Relaxed structures: Cmc21 Cs2S3(110) on P63mc CdS(10-10)

1 cell of Cs2S3(110) on 2 of CdS(10-10), with [1-10] along [0001]; the film is strained by +3.9% and +1.1% in the plane and −1.6% along its normal. The learned potential PET-MAD placed the film on the substrate, for up to three pairs of terminations. DFT then relaxed up to 6 Å on each side of the interface, with the rest of the substrate held and the rest of the film rigid, and the same atoms of each slab alone.

The interface (24 Cd, 12 Cs and 42 S atoms), relaxed in r2SCAN+rVV10:
78
Lattice="0 6.7608 0 -8.2985 0 0 0 0 53.76" pbc="T T F"
S -6.224 4.019 7.365
S -2.075 4.019 7.365
Cd -6.221 6.305 8.117
Cd -2.071 6.305 8.117
Cd -4.149 3.365 8.605
Cd 0 3.365 8.605
S -8.297 0.775 8.753
S -4.147 0.775 8.753
S -4.149 4.176 11.07
S 0 4.176 11.07
Cd -4.149 6.713 11.173
Cd 0 6.713 11.173
S -6.224 0.842 12.297
S -2.075 0.842 12.297
Cd -6.224 3.383 12.297
Cd -2.075 3.383 12.297
Cd -6.224 0.003 14.692
Cd -2.075 0.003 14.692
S -6.224 4.223 14.692
S -2.075 4.223 14.692
S -4.149 0.842 15.89
S 0 0.842 15.89
Cd -4.149 3.383 15.89
Cd 0 3.383 15.89
Cd -4.149 0.003 18.286
Cd 0 0.003 18.286
S -4.149 4.223 18.286
S 0 4.223 18.286
S -6.224 0.842 19.483
S -2.075 0.842 19.483
Cd -6.224 3.383 19.483
Cd -2.075 3.383 19.483
Cd -6.224 0.003 21.879
Cd -2.075 0.003 21.879
S -6.224 4.223 21.879
S -2.075 4.223 21.879
S -8.294 0.844 23.04
Cd -0.016 3.384 23.05
S -4.159 0.814 23.081
Cd -4.13 3.359 23.062
Cd -0.021 0.011 25.435
S -4.07 4.138 25.499
S -0.032 4.184 25.463
Cd -4.186 6.714 25.506
Cd -6.216 3.017 25.991
S -2.102 0.606 26.677
Cd -2.032 3.086 26.684
S -6.254 0.706 26.752
S -1.421 3.672 29.114
Cs -0.144 0.153 29.358
S -2.575 2.38 30.315
Cs -6.278 3.429 30.601
S -5.505 0.072 31.247
S -1.411 1.982 31.974
Cs -2.453 5.302 32.116
S -6.705 6.108 32.791
S -5.591 4.661 33.81
Cs -4.23 1.388 34.199
Cs -0.07 2.648 35.048
S -1.406 6.054 35.338
S -2.58 4.687 36.4
Cs -6.561 5.669 37.065
S -5.548 2.341 37.388
S -1.447 4.08 38.036
Cs -2.423 0.729 38.345
S -6.725 1.699 38.987
S -5.589 0.333 40.077
Cs -4.23 3.7 40.382
Cs -0.07 4.959 41.231
S -1.406 1.604 41.522
S -2.588 0.241 42.584
Cs -6.577 1.099 43.356
S -5.524 4.493 43.475
S -1.475 6.383 44.241
Cs -2.272 3.011 44.565
S -6.584 3.93 45.182
S -5.347 2.773 46.376
Cs -4.388 6.146 46.39

The strained slab of Cmc21 Cs2S3(110) alone (12 Cs and 18 S atoms), relaxed in r2SCAN+rVV10:
30
Lattice="0 6.7608 0 -8.2985 0 0 0 0 30.72" pbc="T T F"
Cs -0.241 0.2 6.732
S -1.228 3.583 6.717
S -2.452 2.397 7.899
Cs -6.395 3.35 8.455
S -5.604 6.746 8.818
S -1.375 1.853 9.602
Cs -2.424 5.231 9.727
S -6.741 6.094 10.445
S -5.563 4.726 11.504
Cs -4.235 1.364 11.837
Cs -0.075 2.623 12.686
S -1.411 6.029 12.976
S -2.585 4.662 14.039
Cs -6.566 5.645 14.704
S -5.553 2.316 15.026
S -1.452 4.055 15.675
Cs -2.428 0.704 15.984
S -6.73 1.674 16.625
S -5.594 0.308 17.715
Cs -4.235 3.675 18.021
Cs -0.075 4.934 18.87
S -1.411 1.58 19.16
S -2.593 0.217 20.222
Cs -6.582 1.075 20.995
S -5.529 4.469 21.113
S -1.48 6.359 21.88
Cs -2.277 2.986 22.203
S -6.589 3.905 22.821
S -5.352 2.749 24.014
Cs -4.393 6.122 24.028
